Relaxed structures: I41/amd WB(001) on Im-3m W(100)

1 cell of WB(001) on 1 of W(100), with [100] along [001]; the film is strained by +1.1% and +1.1% in the plane and −0.7% along its normal. The learned potential PET-MAD placed the film on the substrate, for up to three pairs of terminations. DFT then relaxed up to 6 Å on each side of the interface, with the rest of the substrate held and the rest of the film rigid, and the same atoms of each slab alone.

The interface (6 B and 14 W atoms), relaxed in r2SCAN+rVV10:
20
Lattice="3.1589 0 0 0 3.1589 0 0 0 38.4" pbc="T T F"
W 1.586 1.579 7.25
W 0.002 0.001 8.645
W 1.58 1.579 10.295
W 0 0 11.839
W 1.58 1.58 13.431
W 0 0 15.005
W 1.58 1.58 16.582
W 0.001 0.001 18.16
B 0.001 1.581 19.925
W 1.581 0.001 20.507
W 0.001 1.581 22.288
B 1.581 0.001 22.974
B 0.002 0.001 24.021
W 1.581 1.581 24.708
W 0.002 0.001 26.468
B 1.581 1.582 27.153
B 1.58 0.003 28.241
W 0.002 1.582 28.863
W 1.578 0.001 30.67
B 3.158 1.582 31.151

The strained slab of I41/amd WB(001) alone (6 B and 6 W atoms), relaxed in r2SCAN+rVV10:
12
Lattice="3.1589 0 0 0 3.1589 0 0 0 25.6" pbc="T T F"
B 0.005 1.582 7.261
W 1.585 0.002 7.704
W 0.005 1.582 9.529
B 1.585 0.003 10.165
B 0.005 0.003 11.24
W 1.585 1.582 11.913
W 0.005 0.002 13.677
B 1.584 1.584 14.362
B 1.583 0.004 15.45
W 0.006 1.583 16.072
W 1.581 0.002 17.879
B 0.003 1.583 18.36
